Relaxed surfaces of Ba3SrSn2O6 (P-3m1)

Miller indices refer to the conventional cell with roughly a = 6.3 Å, c = 7.2 Å. A slab's termination, or an adsorbate's site, needn't be the most stable one. Unless it was free, the lattice is the bulk crystal's, which may come from another functional.

A (0001) slab (12 Ba, 24 O, 8 Sn and 4 Sr atoms), relaxed in r2SCAN with the first 22 atoms held:
48
Lattice="6.2564 0 0 0 10.8364 0 0 0 29.9971" pbc="T T F"
Ba 3.128 1.806 12.288
Ba 0 7.224 12.288
O 0 1.92 12.899
O 1.466 4.458 12.899
O 4.791 4.458 12.899
O 3.128 7.338 12.899
O 1.663 9.876 12.899
O 4.594 9.876 12.899
Sn 0 3.612 14.017
Sn 3.128 9.03 14.017
Ba 0 0 14.999
Ba 3.128 5.418 14.999
Sn 3.128 1.806 15.98
Sn 0 7.224 15.98
O 1.663 0.96 17.098
O 4.594 0.96 17.098
O 3.128 3.498 17.098
O 1.466 6.378 17.098
O 4.791 6.378 17.098
O 0 8.917 17.098
Ba 0 3.612 17.709
Ba 3.128 9.03 17.709
Ba 0 0.14 8.12
Sn 3.128 1.927 8.843
Sn 0 7.242 8.868
O 0 9.156 9.68
O 1.582 1.03 9.87
O 4.675 1.03 9.87
O 3.128 3.381 10.206
O 1.436 6.71 10.214
O 4.82 6.71 10.214
Ba 3.128 8.813 10.583
Ba 0 3.614 10.677
Sr 3.128 5.439 11.336
Sr 0 10.814 11.484
Sr 3.128 5.441 18.514
Sr 0 10.815 18.661
Ba 3.128 1.804 19.32
Ba 0 7.441 19.414
O 0 2.037 19.791
O 1.692 9.545 19.783
O 4.565 9.545 19.783
O 1.547 4.388 20.128
O 4.71 4.388 20.128
O 3.128 7.098 20.317
Sn 3.128 9.013 21.129
Sn 0 3.492 21.154
Ba 3.128 5.278 21.877

A (0001) slab (6 Ba, 12 O, 4 Sn and 2 Sr atoms), relaxed in r2SCAN with the first 10 atoms held:
24
Lattice="6.2564 0 0 -3.1282 5.4182 0 0 0 29.0153" pbc="T T F"
Ba 3.128 1.806 12.288
O 0 1.92 12.899
O -1.466 4.458 12.899
O 1.466 4.458 12.899
Sn 0 3.612 14.017
Ba 0 0 14.999
Sn 3.128 1.806 15.98
O 1.663 0.96 17.098
O 4.594 0.96 17.098
O 3.128 3.498 17.098
Ba 0 0 8.191
Sn 3.128 1.806 8.79
O 1.645 0.95 9.943
O 4.611 0.95 9.943
O 3.128 3.519 9.943
Ba 0 3.612 10.671
Sr 0 0 11.545
Ba 0 3.612 17.714
Sr 0 0 18.669
Ba 3.128 1.806 19.458
O 0 1.992 19.853
O -1.403 4.422 19.853
O 1.403 4.422 19.853
Sn 0 3.612 21.017

A (10-11) slab (18 Ba, 36 O, 12 Sn and 6 Sr atoms), relaxed in r2SCAN with the first 26 atoms held:
72
Lattice="9.4621 0 0 -4.1367 11.8092 0 0 0 28.7209" pbc="T T F"
Sr 7.988 2.798 12.207
Sr 5.92 8.703 12.207
O 5.801 2.032 12.853
O 3.733 7.937 12.853
Ba 5.29 5.168 13.134
Ba 3.222 11.072 13.134
Sn 3.994 1.399 13.52
Sn 1.925 7.304 13.52
O -0.386 1.418 13.85
O -1.486 4.556 13.85
O -2.455 7.322 13.85
O -3.554 10.46 13.85
Ba 1.189 3.731 14.36
Ba -0.88 9.636 14.36
O 4.832 0.14 14.871
O 3.863 2.906 14.871
O 2.764 6.044 14.871
O 1.795 8.811 14.871
Sn 0.452 0.158 15.2
Sn -1.616 6.063 15.2
Ba 6.549 2.294 15.587
Ba 4.481 8.199 15.587
O 6.038 5.43 15.868
O 3.97 11.334 15.868
Sr 3.851 4.664 16.514
Sr 1.783 10.568 16.514
Sr 2.516 0.926 8.03
O 0.34 0.912 8.664
O -1.503 6.133 8.776
Ba -0.097 3.758 8.91
Ba -1.938 8.75 8.974
Sn 4.145 11.391 9.134
Sn 6.117 5.387 9.215
O -0.681 11.153 9.391
O 2.962 2.545 9.531
O 1.661 5.413 9.843
O 0.63 8.4 9.846
O 5.336 9.968 10.036
Ba 3.017 7.538 10.053
O 7.014 3.784 10.189
Ba 5.431 1.7 10.253
Sn 0.398 10.129 10.844
O 7.921 0.567 10.927
Sn 2.609 3.997 10.931
O 6.002 6.613 10.869
Ba 1.187 0.465 11.321
Ba -0.702 6.449 11.306
O 0.786 3.236 11.47
O -1.279 9.333 11.675
O 1.588 4.033 17.046
O -0.477 10.13 17.251
Ba 3.259 1.093 17.4
Ba 1.01 6.918 17.415
O 5.987 0.991 17.794
Sn -2.3 9.369 17.79
Sn -0.089 3.238 17.877
O 3.769 6.754 17.852
O 2.757 9.582 18.532
Ba 4.34 11.667 18.467
O 4.435 3.398 18.685
Ba 6.754 5.829 18.668
O -0.321 4.967 18.875
O -1.352 7.953 18.878
O -2.653 10.821 19.189
O 0.989 2.213 19.33
Sn 3.654 7.979 19.506
Sn 5.626 1.976 19.587
Ba 2.247 4.616 19.747
Ba 0.406 9.609 19.811
O 1.812 7.233 19.945
O 4.106 0.646 20.057
Sr 1.929 0.631 20.69

A (02-21) slab (30 Ba, 60 O, 20 Sn and 10 Sr atoms), relaxed in r2SCAN with the first 42 atoms held:
120
Lattice="12.5128 0 0 -3.1282 15.1959 0 0 0 28.4552" pbc="T T F"
O 1.466 6.945 12.076
O 4.791 6.945 12.076
O 7.722 6.945 12.076
O 11.047 6.945 12.076
Ba 3.128 13.951 12.241
Ba 9.385 13.951 12.241
Sn 0 8.291 12.468
Sn 6.256 8.291 12.468
Ba 3.128 1.932 12.962
Ba 9.385 1.932 12.962
Sn 3.128 10.769 13.456
Sn 9.385 10.769 13.456
Ba 0 5.108 13.683
Ba 6.256 5.108 13.683
O -1.663 12.115 13.848
O 1.663 12.115 13.848
O 4.594 12.115 13.848
O 7.919 12.115 13.848
O 3.128 4.578 14.007
O 9.385 4.578 14.007
Sr 0 13.812 14.228
Sr 6.256 13.812 14.228
O 0 7.85 14.448
O 6.256 7.85 14.448
O 1.466 0.313 14.607
O 4.791 0.313 14.607
O 7.722 0.313 14.607
O 11.047 0.313 14.607
Ba 3.128 7.319 14.772
Ba 9.385 7.319 14.772
Sn 0 1.659 15
Sn 6.256 1.659 15
Ba 0 10.496 15.493
Ba 6.256 10.496 15.493
Sn 3.128 4.137 15.987
Sn 9.385 4.137 15.987
Ba 3.128 13.672 16.214
Ba 9.385 13.672 16.214
O 1.663 5.483 16.379
O 4.594 5.483 16.379
O 7.919 5.483 16.379
O 10.85 5.483 16.379
Sn 6.23 9.634 7.808
Sn 0.038 9.499 7.881
Ba 0.143 0.118 8.387
Ba 3.294 3.298 8.761
Ba 8.986 3.445 8.787
O 0.596 2.642 8.933
O 6.4 3.32 8.907
O 4.76 10.041 9.029
O -1.467 9.959 9.051
O 7.653 10.048 9.1
O 1.424 10.141 9.103
Sr 9.396 11.759 9.16
Sr 3.153 11.957 9.17
O 2.665 5.566 9.321
O 8.784 5.808 9.34
O -1.516 13.598 9.461
O 7.944 13.692 9.54
Ba 0.258 5.484 9.794
Ba 6.343 5.715 9.885
Sn 0.106 14.825 9.94
Sn 6.255 14.85 9.917
O 4.868 13.39 9.98
O 1.515 13.406 10.101
Ba 9.331 8.423 10.371
Ba 3.1 8.621 10.474
Sn 6.215 2.345 10.713
O 10.786 3.472 10.795
Sn -0.05 2.319 10.872
O 4.469 3.353 11.092
Ba -0.045 11.622 11.118
Ba 6.308 11.634 11.148
O 9.387 11.219 11.446
O 3.165 11.106 11.455
O 1.09 3.801 11.646
O 7.43 3.767 11.561
Sr 9.383 5.247 11.696
Sr 3.114 5.255 11.713
O -0.29 14.677 11.926
O 6.51 14.692 11.932
O -0.254 12.931 16.524
O 6.546 12.947 16.529
Sr 6.271 7.172 16.743
Sr 0.002 7.181 16.759
O 8.294 8.627 16.809
O 1.955 8.66 16.894
O -0.003 1.209 17.009
O 6.22 1.322 17
Ba 3.076 0.794 17.307
Ba 9.429 0.806 17.338
O 4.916 9.075 17.364
Sn 9.434 10.108 17.583
O -1.401 8.956 17.66
Sn 3.17 10.083 17.742
Ba 6.285 3.806 17.981
Ba 0.054 4.005 18.084
O 4.741 14.218 18.354
Sn 0.001 12.773 18.538
Sn 6.15 12.799 18.516
O 1.388 14.233 18.475
Ba 3.041 6.713 18.57
Ba 9.126 6.944 18.661
O -1.687 13.932 18.915
O 7.772 14.026 18.994
O 0.601 6.62 19.115
O 6.72 6.862 19.134
Sr 6.232 0.47 19.285
Sr -0.011 0.669 19.295
O 7.961 2.287 19.352
O 1.731 2.38 19.355
O 4.625 2.387 19.426
O 10.852 2.468 19.404
O 2.985 9.107 19.548
O 8.789 9.785 19.523
Ba 0.399 8.983 19.668
Ba 6.09 9.13 19.694
Ba 9.241 12.31 20.069
Sn 3.154 2.793 20.647
Sn 9.347 2.929 20.574

A (10-13) slab (30 Ba, 60 O, 20 Sn and 10 Sr atoms), relaxed in r2SCAN with the first 42 atoms held:
120
Lattice="12.5128 0 0 3.1282 17.737 0 0 0 26.6421" pbc="T T F"
O 4.594 14.492 11.608
O 7.919 14.492 11.608
O 10.85 14.492 11.608
O 14.175 14.492 11.608
O 6.256 3.76 11.713
O 12.513 3.76 11.713
Sn 6.256 5.758 12.06
Sn 12.513 5.758 12.06
Ba 3.128 7.806 12.237
Ba 9.385 7.806 12.237
Sn 6.256 9.854 12.414
Sn 12.513 9.854 12.414
O 6.256 11.852 12.761
O 12.513 11.852 12.761
O 1.663 1.121 12.866
O 4.594 1.121 12.866
O 7.919 1.121 12.866
O 10.85 1.121 12.866
Ba 3.128 12.201 13.275
Ba 9.385 12.201 13.275
Sr 6.256 14.192 13.321
Sr 12.513 14.192 13.321
Ba 3.128 16.183 13.367
Ba 9.385 16.183 13.367
O 4.791 9.526 13.777
O 7.722 9.526 13.777
O 11.047 9.526 13.777
O 13.978 9.526 13.777
O 6.256 16.532 13.882
O 12.513 16.532 13.882
Sn 3.128 0.793 14.228
Sn 9.385 0.793 14.228
Ba 6.256 2.841 14.405
Ba 12.513 2.841 14.405
Sn 3.128 4.889 14.582
Sn 9.385 4.889 14.582
O 3.128 6.887 14.929
O 9.385 6.887 14.929
O 4.594 13.893 15.034
O 7.919 13.893 15.034
O 10.85 13.893 15.034
O 14.175 13.893 15.034
Sn 9.46 2.048 8.117
Sn 3.168 2.185 8.086
Ba 3.384 17.729 8.182
O 9.344 4.049 8.618
O 2.433 4.052 8.551
Ba 6.396 9.131 8.796
Ba 12.698 9.125 8.796
O 11.021 10.843 8.935
O 4.771 10.891 8.947
O 7.757 11.107 8.907
Ba 12.455 4.154 9.041
O 14.016 11.12 8.959
O 11.327 1.833 9.055
Ba 6.522 4.13 9.14
Sr 3.13 6.265 9.199
Sr 9.431 6.356 9.189
O 4.71 2.405 9.401
O 1.975 1.238 9.549
O 2.778 8.542 9.599
O 8.987 8.581 9.676
O 8.406 1.582 9.813
Sn 3.114 10.552 10.023
Sn 9.352 10.589 10.012
Ba 6.23 12.716 10.047
Ba 12.407 12.705 10.048
Sn 3.109 14.764 10.231
Sn 9.369 14.861 10.223
O 5.191 6.07 10.295
O 11.435 6.185 10.349
O 15.471 16.821 10.484
O 9.241 16.806 10.829
Sr 6.275 1.362 11.048
O 8.095 5.778 11.081
Sr 12.537 1.371 11.219
O 1.853 5.807 11.159
Ba 6.416 17.026 11.181
Ba 12.384 17.058 11.154
Ba 3.112 3.28 11.34
Ba 9.407 3.297 11.418
Ba 12.491 7.35 15.224
Ba 6.272 7.368 15.302
Sr 9.36 9.276 15.423
O 7.531 4.84 15.483
Ba 12.642 11.327 15.488
Ba 6.097 11.358 15.461
O 1.289 4.869 15.561
Sr 3.109 9.285 15.594
O 3.272 11.578 15.813
O 9.554 11.563 16.158
O 10.463 4.462 16.293
O 4.194 4.577 16.347
Sn 3.144 13.523 16.419
Sn 9.404 13.62 16.412
Sn 0.032 0.058 16.63
Sn 6.27 0.095 16.619
Ba 6.283 15.668 16.596
Ba 12.619 15.679 16.595
O 13.491 9.065 16.83
O 0.397 2.066 16.966
O 6.606 2.105 17.044
O 7.409 9.409 17.093
O 4.674 8.242 17.241
Sr 6.254 4.382 17.443
Sr 12.466 4.291 17.453
Ba 2.862 6.517 17.503
Ba 9.443 6.494 17.601
O 10.571 8.815 17.587
O 4.756 17.278 17.735
O 11.009 17.265 17.683
O 7.742 17.494 17.695
O 14.004 17.541 17.707
Ba 2.988 1.516 17.846
Ba 9.199 1.522 17.847
O 12.553 6.598 18.024
O 6.952 6.596 18.091
Sn 12.438 8.599 18.526
Ba 9.129 10.655 18.46
Sn 6.217 8.462 18.556
